Relaxed point defects in YZn (Pm-3m)

Each is one defect in a periodic cell, named by the atoms that it adds and removes. Nearby atoms may have rearranged, and its site needn't be the most stable one. Unless it was free, the lattice is the bulk crystal's, which may come from another functional.

One Y vacancy (Y26Zn27), relaxed in r2SCAN:
53
Lattice="10.6985 0 0 0 10.6985 0 0 0 10.6985" pbc="T T T"
Y 3.432 0 0
Y 7.267 0 0
Y 0 3.432 0
Y 3.576 3.576 0
Y 7.123 3.576 0
Y 3.576 7.123 0
Y 7.123 7.123 0
Y 0 7.267 0
Zn 1.811 1.811 1.811
Zn 5.349 1.756 1.756
Zn 8.887 1.811 1.811
Zn 1.756 5.349 1.756
Zn 5.349 5.349 1.787
Zn 8.943 5.349 1.756
Zn 1.811 8.887 1.811
Zn 5.349 8.943 1.756
Zn 8.887 8.887 1.811
Y 0 0 3.432
Y 3.576 0 3.576
Y 7.123 0 3.576
Y 0 3.576 3.576
Y 3.569 3.569 3.569
Y 7.13 3.569 3.569
Y 0 7.123 3.576
Y 3.569 7.13 3.569
Y 7.13 7.13 3.569
Zn 1.756 1.756 5.349
Zn 5.349 1.787 5.349
Zn 8.943 1.756 5.349
Zn 1.787 5.349 5.349
Zn 5.349 5.349 5.349
Zn 8.912 5.349 5.349
Zn 1.756 8.943 5.349
Zn 5.349 8.912 5.349
Zn 8.943 8.943 5.349
Y 3.576 0 7.123
Y 7.123 0 7.123
Y 0 3.576 7.123
Y 3.569 3.569 7.13
Y 7.13 3.569 7.13
Y 0 7.123 7.123
Y 3.569 7.13 7.13
Y 7.13 7.13 7.13
Y 0 0 7.267
Zn 1.811 1.811 8.887
Zn 5.349 1.756 8.943
Zn 8.887 1.811 8.887
Zn 1.756 5.349 8.943
Zn 5.349 5.349 8.912
Zn 8.943 5.349 8.943
Zn 1.811 8.887 8.887
Zn 5.349 8.943 8.943
Zn 8.887 8.887 8.887

One Zn vacancy (Y27Zn26), relaxed in r2SCAN:
53
Lattice="10.6985 0 0 0 10.6985 0 0 0 10.6985" pbc="T T T"
Y 7.132 7.132 0.006
Zn 5.409 1.783 1.783
Zn 8.855 1.783 1.783
Zn 5.344 5.344 1.783
Zn 8.921 5.344 1.783
Zn 1.783 5.409 1.783
Zn 1.783 8.855 1.783
Zn 5.344 8.921 1.783
Zn 8.921 8.921 1.783
Y 3.569 3.569 3.569
Y 7.132 3.579 3.579
Y 10.696 3.569 3.569
Y 3.579 7.132 3.579
Y 7.132 7.132 3.56
Y 10.686 7.132 3.579
Y 3.569 10.696 3.569
Y 7.132 10.686 3.579
Y 10.696 10.696 3.569
Zn 5.344 1.783 5.344
Zn 8.921 1.783 5.344
Zn 1.783 5.344 5.344
Zn 1.783 8.921 5.344
Zn 1.783 1.783 5.409
Zn 5.351 5.351 5.351
Zn 8.914 5.351 5.351
Zn 5.351 8.914 5.351
Zn 8.914 8.914 5.351
Y 7.132 0.006 7.132
Y 3.579 3.579 7.132
Y 7.132 3.56 7.132
Y 10.686 3.579 7.132
Y 0.006 7.132 7.132
Y 3.56 7.132 7.132
Y 7.132 7.132 7.132
Y 3.579 10.686 7.132
Y 10.686 10.686 7.132
Zn 1.783 1.783 8.855
Zn 5.344 1.783 8.921
Zn 8.921 1.783 8.921
Zn 1.783 5.344 8.921
Zn 5.351 5.351 8.914
Zn 8.914 5.351 8.914
Zn 1.783 8.921 8.921
Zn 5.351 8.914 8.914
Zn 8.914 8.914 8.914
Y 3.569 3.569 10.696
Y 7.132 3.579 10.686
Y 10.696 3.569 10.696
Y 3.579 7.132 10.686
Y 10.686 7.132 10.686
Y 3.569 10.696 10.696
Y 7.132 10.686 10.686
Y 10.696 10.696 10.696
